Relaxed point defects in Sc2GaGe (Amm2)

Each is one defect in a periodic cell, named by the atoms that it adds and removes. Nearby atoms may have rearranged, and its site needn't be the most stable one. Unless it was free, the lattice is the bulk crystal's, which may come from another functional.

One Sc vacancy (Ga12Ge12Sc23), relaxed in r2SCAN:
47
Lattice="0 0 10.104 7.6019 6.0738 -5.052 -7.6019 6.0738 -5.052" pbc="T T T"
Ga 0.046 10.239 -7.868
Sc -0.004 10.15 -5.053
Sc -7.591 6.074 -5.042
Sc -3.812 6.074 -5.042
Ge -1.903 8.104 -4.51
Ge 1.9 8.126 -4.534
Ga 0.009 4.029 -2.826
Ga 3.792 4.029 -2.826
Ga -3.847 4.166 -2.816
Ga -3.847 7.982 -2.816
Ga 0.009 8.118 -2.826
Ga 3.792 8.118 -2.826
Sc -1.818 6.074 -2.279
Sc 1.9 6.074 -2.293
Sc 5.618 6.074 -2.279
Sc -1.954 10.09 -2.269
Sc 1.9 10.134 -2.267
Sc 0.013 4.042 -0.016
Sc 3.788 4.042 -0.016
Sc -3.797 4.076 -0.001
Sc -3.797 8.072 -0.001
Sc 0.013 8.105 -0.016
Sc 3.788 8.105 -0.016
Ge -1.898 2.03 0.542
Ge 1.9 2.042 0.531
Ge -1.896 6.074 0.545
Ge 1.9 6.074 0.516
Ge 5.697 6.074 0.545
Ge -1.898 10.117 0.542
Ge 1.9 10.106 0.531
Ge -5.701 6.074 0.591
Ga 0.046 1.908 2.236
Ga 0.01 6.074 2.234
Ga 3.791 6.074 2.234
Ga -3.773 6.074 2.265
Ga 7.574 6.074 2.265
Sc -1.846 4.016 2.783
Sc 1.9 4.051 2.755
Sc -1.846 8.131 2.783
Sc 1.9 8.097 2.755
Sc 0.02 6.074 5.039
Sc 3.781 6.074 5.039
Sc -0.004 1.998 5.051
Ge -1.903 4.044 5.594
Ge 1.9 4.021 5.57
Sc 1.9 2.013 7.837
Sc -1.954 2.057 7.835

One Ga vacancy (Ga11Ge12Sc24, net moment 1.2 μB), relaxed in r2SCAN:
47
Lattice="0 0 10.104 7.6019 6.0738 -5.052 -7.6019 6.0738 -5.052" pbc="T T T"
Ga 0 10.143 -7.857
Sc 0 10.18 -5.047
Ge -1.893 8.112 -4.523
Ge 1.893 8.112 -4.523
Ga -3.778 4.039 -2.814
Ga 0 3.969 -2.816
Ga 3.778 4.039 -2.814
Ga -3.778 8.109 -2.814
Ga 3.778 8.109 -2.814
Ga 0 8.178 -2.816
Sc -1.853 6.074 -2.289
Sc 1.853 6.074 -2.289
Sc -1.909 10.186 -2.278
Sc 1.909 10.186 -2.278
Sc -5.676 6.074 -2.249
Sc 5.676 6.074 -2.249
Sc 0 0 0.04
Sc 0 4.025 -0.013
Sc -3.808 4.069 -0.013
Sc 3.808 4.069 -0.013
Sc -3.808 8.078 -0.013
Sc 0 8.123 -0.013
Sc 3.808 8.078 -0.013
Ge -1.913 2.013 0.537
Ge 1.913 2.013 0.537
Ge -1.881 6.074 0.535
Ge 1.881 6.074 0.535
Ge -1.913 10.135 0.537
Ge 1.913 10.135 0.537
Ge -5.715 6.074 0.591
Ge 5.715 6.074 0.591
Ga 0 2.005 2.247
Ga -3.768 6.074 2.238
Ga 0 6.074 2.239
Ga 3.768 6.074 2.238
Sc -1.886 4.033 2.771
Sc 1.886 4.033 2.771
Sc -1.886 8.114 2.771
Sc 1.886 8.114 2.771
Sc 0 6.074 5.048
Sc 0 1.968 5.057
Sc -3.778 6.074 5.05
Sc 3.778 6.074 5.05
Ge -1.893 4.035 5.581
Ge 1.893 4.035 5.581
Sc -1.909 1.961 7.826
Sc 1.909 1.961 7.826
